Relaxed point defects in TiAl3 (Pm-3m)

Each is one defect in a periodic cell, named by the atoms that it adds and removes. Nearby atoms may have rearranged, and its site needn't be the most stable one. Unless it was free, the lattice is the bulk crystal's, which may come from another functional.

One Ti vacancy (Al36Ti11), relaxed in r2SCAN:
47
Lattice="3.9561 7.9123 3.9561 3.9561 3.9561 -7.9123 -7.9123 3.9561 3.9561" pbc="T T T"
Al 2.008 3.956 -5.964
Al 3.955 5.911 -5.96
Al 1.978 1.978 -3.956
Ti 0.001 3.956 -3.957
Al 1.987 5.92 -3.96
Ti 0.002 7.905 -3.96
Al 5.96 9.914 -3.955
Ti 3.948 7.912 -3.948
Al 0.002 1.957 -1.95
Al -1.978 3.956 -1.978
Al 1.966 3.957 -1.966
Al -0.001 5.943 -1.99
Al 3.956 5.934 -1.978
Al -2.009 7.909 -2.009
Al 1.976 7.912 -1.976
Al -0.002 9.879 -1.993
Al 3.96 9.904 -1.987
Al 1.966 11.868 -1.966
Al -1.95 1.957 0.002
Ti -3.957 3.956 0.001
Ti 0.002 3.967 0.002
Al -1.99 5.943 -0.001
Al 1.993 5.946 0.002
Ti -3.96 7.905 0.002
Ti 0 7.912 0
Ti 3.96 7.919 -0.002
Al -1.993 9.879 -0.002
Al 1.99 9.881 0.001
Ti -0.002 11.857 -0.002
Al 1.95 13.867 -0.002
Al -3.956 1.978 1.978
Al -5.964 3.956 2.008
Al -1.966 3.957 1.966
Al 1.978 3.956 1.978
Al -3.96 5.92 1.987
Al 0.002 5.946 1.993
Al -1.976 7.912 1.976
Al 2.009 7.916 2.009
Al 0.001 9.881 1.99
Al -1.966 11.868 1.966
Al -0.002 13.867 1.95
Ti -3.948 7.912 3.948
Al -5.96 5.911 3.955
Al -1.978 5.934 3.956
Ti -0.002 7.919 3.96
Al -1.987 9.904 3.96
Al -3.955 9.914 5.96

One Al vacancy (Al35Ti12), relaxed in r2SCAN:
47
Lattice="3.9561 7.9123 3.9561 3.9561 3.9561 -7.9123 -7.9123 3.9561 3.9561" pbc="T T T"
Al 2.043 3.995 -5.931
Al 5.869 7.873 -5.937
Ti 0.01 3.958 -3.961
Al 2.04 5.939 -3.988
Ti 0 7.912 -3.956
Al 1.979 9.892 -3.953
Al 5.934 9.89 -3.956
Ti 3.965 7.954 -3.916
Al 0.001 1.977 -1.96
Al 1.978 3.956 -1.978
Al 3.955 5.935 -1.996
Al -3.954 5.955 -1.977
Al 0 5.952 -1.995
Al -2.039 7.947 -1.981
Al 1.979 7.918 -1.978
Al -0.001 9.891 -1.977
Al 3.972 9.909 -1.97
Al 1.978 11.868 -1.978
Al -1.921 1.979 0.032
Ti -3.949 3.951 0.001
Ti -0.004 3.993 -0.044
Al -5.928 5.933 0.005
Al -1.978 5.934 0
Al 1.972 5.935 -0.005
Ti -3.953 7.875 0.044
Ti -0.007 7.918 -0.001
Ti 3.956 7.912 0
Al -2.036 9.89 -0.032
Al 1.976 9.895 -0.003
Ti -0.01 11.868 0.005
Al 1.977 13.845 -0.003
Al -3.955 1.977 1.977
Al -1.917 3.921 1.981
Al -3.956 5.917 1.995
Al -0.002 5.913 1.977
Al -1.978 7.912 1.983
Al 1.975 7.916 1.972
Al 0 9.89 1.978
Al -1.975 11.865 1.984
Al 1.978 11.868 1.973
Al -5.996 5.93 3.988
Ti -3.966 7.91 3.961
Ti 0.01 7.913 3.951
Al -1.976 9.886 3.96
Al -3.972 9.872 5.926
Al -1.979 11.863 5.934
Ti -3.965 11.826 7.872
